Relaxed crystal structures

IrSbSe (Pca21), relaxed in r2SCAN:
{"group": "Pca2_1", "cell": {"a": 6.232, "b": 6.23, "c": 6.226}, "sites": [["Ir", "4a", 0.0024, 0.2448, 0], ["Sb", "4a", 0.1227, 0.6282, 0.1224], ["Se", "4a", 0.1212, 0.1269, 0.3792]]}

NaCdAs (Pca21), relaxed in r2SCAN:
{"group": "Pca2_1", "cell": {"a": 6.848, "b": 6.628, "c": 6.8}, "sites": [["As", "4a", 0.0395, 0.2407, 0.25], ["Cd", "4a", 0.3531, 0.0651, 0.0873], ["Na", "4a", 0.2488, 0.5445, -0.0053]]}

NaSnAs (Pca21), relaxed in r2SCAN:
{"group": "Pca2_1", "cell": {"a": 6.799, "b": 6.891, "c": 6.65}, "sites": [["As", "4a", 0.0495, 0.2005, 0.25], ["Sn", "4a", 0.44, 0.1664, 0.1688], ["Na", "4a", 0.2844, 0.5755, -0.0403]]}

LiSnAs (Pca21), relaxed in r2SCAN:
{"group": "Pca2_1", "cell": {"a": 6.404, "b": 6.479, "c": 6.334}, "sites": [["As", "4a", 0.0292, 0.2313, 0.25], ["Sn", "4a", 0.4528, 0.1788, 0.1928], ["Li", "4a", 0.2827, 0.5726, -0.038]]}

LiInSe (Aem2), relaxed in r2SCAN:
{"group": "Aem2", "cell": {"a": 8.904, "b": 5.549, "c": 5.894}, "sites": [["Li", "4a", 0, 0, 0], ["In", "4c", 0.3476, 0.25, 0.1672], ["Se", "4c", 0.1753, 0.25, 0.7516]]}

NaZnAs (Pca21), relaxed in r2SCAN:
{"group": "Pca2_1", "cell": {"a": 6.707, "b": 6.131, "c": 6.626}, "sites": [["As", "4a", 0.0627, 0.2135, 0.25], ["Zn", "4a", 0.366, 0.0709, 0.089], ["Na", "4a", 0.2507, 0.564, 0.9904]]}

Ag2S (Pca21), relaxed in r2SCAN:
{"group": "Pca2_1", "cell": {"a": 6.558, "b": 6.444, "c": 5.938}, "sites": [["S", "4a", 0.0464, 0.2956, 0.25], ["Ag", "4a", 0.4844, -0.0079, -0.0077], ["Ag", "4a", 0.2262, 0.6282, 1.0346]]}

Ag2Se (Pbcm), relaxed in r2SCAN:
{"group": "Pbcm", "cell": {"a": 6.841, "b": 6.63, "c": 6.016}, "sites": [["Ag", "4a", 0, 0, 0], ["Ag", "4c", 0.3525, 0.25, 0], ["Se", "4d", 0.2967, 0.5622, 0.25]]}

LiCuSe (Pca21), relaxed in r2SCAN:
{"group": "Pca2_1", "cell": {"a": 5.954, "b": 5.829, "c": 6.01}, "sites": [["Se", "4a", 0.0225, 0.2543, 0.25], ["Cu", "4a", 0.3319, 0.0554, 0.0737], ["Li", "4a", 0.2471, 0.5282, 1.0024]]}

NaAgSe (Pca21), relaxed in r2SCAN:
{"group": "Pca2_1", "cell": {"a": 6.72, "b": 6.281, "c": 6.871}, "sites": [["Se", "4a", 0.0481, 0.2542, 0.25], ["Ag", "4a", 0.3624, 0.0617, 0.0844], ["Na", "4a", 0.249, 0.5615, 0.9966]]}
